Relaxed structures: Fm-3m NdTe(100) on Fm-3m Cu(111)

4 cells of NdTe(100) on 14 of Cu(111), with [011] along [1-21]; the film is strained by −1.5% and −2.5% in the plane and +0.6% along its normal. The learned potential PET-MAD placed the film on the substrate, for up to three pairs of terminations. DFT then relaxed up to 6 Å on each side of the interface, with the rest of the substrate held and the rest of the film rigid, and the same atoms of each slab alone.

The interface (84 Cu, 16 Nd and 16 Te atoms), relaxed in r2SCAN+rVV10:
116
Lattice="0 4.3716 0 -17.6675 0 0 0 0 38.4" pbc="T T F"
Cu -16.405 0.724 7.51
Cu -13.881 0.724 7.51
Cu -11.357 0.724 7.51
Cu -8.833 0.724 7.51
Cu -6.309 0.724 7.51
Cu -3.785 0.724 7.51
Cu -1.261 0.724 7.51
Cu -15.143 2.909 7.51
Cu -12.619 2.909 7.51
Cu -10.095 2.909 7.51
Cu -7.571 2.909 7.51
Cu -5.047 2.909 7.51
Cu -2.523 2.909 7.51
Cu 0.001 2.909 7.51
Cu -15.144 1.452 9.537
Cu -12.62 1.452 9.537
Cu -10.096 1.452 9.537
Cu -7.572 1.452 9.537
Cu -5.048 1.452 9.537
Cu -2.524 1.452 9.537
Cu 0 1.452 9.537
Cu -16.406 3.638 9.537
Cu -13.882 3.638 9.537
Cu -11.358 3.638 9.537
Cu -8.834 3.638 9.537
Cu -6.31 3.638 9.537
Cu -3.786 3.638 9.537
Cu -1.262 3.638 9.537
Cu -17.663 0.002 11.57
Cu -15.139 0.002 11.57
Cu -12.615 0.002 11.57
Cu -10.091 0.002 11.57
Cu -7.567 0.002 11.57
Cu -5.043 0.002 11.57
Cu -2.519 0.002 11.57
Cu -16.401 2.188 11.57
Cu -13.877 2.188 11.57
Cu -11.353 2.188 11.57
Cu -8.829 2.188 11.57
Cu -6.305 2.188 11.57
Cu -3.781 2.188 11.57
Cu -1.257 2.188 11.57
Cu -16.402 0.732 13.623
Cu -13.877 0.74 13.633
Cu -11.352 0.732 13.622
Cu -8.826 0.737 13.634
Cu -6.305 0.732 13.63
Cu -3.78 0.733 13.631
Cu -1.26 0.737 13.634
Cu -15.137 2.915 13.609
Cu -12.617 2.915 13.609
Cu -10.086 2.918 13.61
Cu -7.566 2.911 13.614
Cu -5.043 2.918 13.613
Cu -2.52 2.911 13.615
Cu 0.001 2.918 13.61
Cu -16.396 3.628 15.636
Cu -13.877 3.648 15.639
Cu -11.357 3.628 15.635
Cu -8.815 3.644 15.646
Cu -6.318 3.635 15.649
Cu -3.767 3.636 15.65
Cu -1.271 3.644 15.647
Cu -17.655 1.485 15.67
Cu -15.152 1.479 15.682
Cu -12.601 1.479 15.68
Cu -10.098 1.485 15.67
Cu -7.559 1.473 15.7
Cu -5.043 1.486 15.669
Cu -2.526 1.473 15.701
Cu -17.65 4.356 17.604
Cu -10.104 4.356 17.606
Cu -5.043 4.36 17.595
Cu -13.876 2.173 17.74
Cu -15.153 4.352 17.659
Cu -12.599 4.352 17.653
Cu -7.563 4.352 17.724
Cu -2.522 4.352 17.728
Cu -8.84 2.175 17.767
Cu -6.288 2.175 17.825
Cu -3.798 2.175 17.821
Cu -1.245 2.175 17.771
Cu -16.41 2.171 17.868
Cu -11.344 2.171 17.869
Nd -13.85 0.004 20.222
Nd -9.45 0 20.247
Nd -5.019 4.367 20.273
Nd -0.585 4.371 20.251
Te -16.051 2.184 20.996
Te -11.65 2.184 20.998
Te -7.234 2.182 20.965
Te -2.802 2.182 20.963
Te -13.851 4.351 24.016
Te -9.432 4.352 24.006
Te -5.017 4.352 23.994
Te -0.603 4.352 24.004
Nd -16.062 2.165 24.129
Nd -11.64 2.165 24.13
Nd -7.223 2.166 24.121
Nd -2.811 2.166 24.12
Te -16.059 2.168 27.187
Te -11.642 2.168 27.187
Te -7.225 2.168 27.187
Te -2.808 2.168 27.187
Nd -13.852 4.354 27.414
Nd -9.435 4.354 27.414
Nd -5.018 4.354 27.414
Nd -0.601 4.354 27.414
Nd -16.061 2.172 30.295
Nd -11.644 2.172 30.295
Nd -7.227 2.172 30.295
Nd -2.81 2.172 30.295
Te -13.853 4.357 30.809
Te -9.436 4.357 30.809
Te -5.019 4.357 30.809
Te -0.602 4.357 30.809

The strained slab of Fm-3m NdTe(100) alone (16 Nd and 16 Te atoms), relaxed in r2SCAN+rVV10:
32
Lattice="0 4.3716 0 -17.6675 0 0 0 0 24" pbc="T T F"
Te -16.061 2.153 6.82
Te -11.644 2.153 6.82
Te -7.227 2.153 6.82
Te -2.81 2.153 6.82
Nd -13.852 4.339 7.525
Nd -9.435 4.339 7.525
Nd -5.019 4.339 7.525
Nd -0.602 4.339 7.525
Nd -16.061 2.152 10.057
Nd -11.644 2.152 10.057
Nd -7.227 2.152 10.057
Nd -2.81 2.152 10.056
Te -13.853 4.338 10.619
Te -9.436 4.338 10.619
Te -5.019 4.338 10.619
Te -0.602 4.338 10.619
Te -16.061 2.151 13.531
Te -11.644 2.151 13.531
Te -7.227 2.151 13.531
Te -2.81 2.151 13.531
Nd -13.854 4.336 13.757
Nd -9.437 4.336 13.757
Nd -5.02 4.336 13.757
Nd -0.603 4.336 13.757
Nd -16.062 2.155 16.638
Nd -11.646 2.155 16.638
Nd -7.229 2.155 16.638
Nd -2.812 2.155 16.638
Te -13.855 4.34 17.152
Te -9.438 4.34 17.152
Te -5.021 4.34 17.152
Te -0.604 4.34 17.152
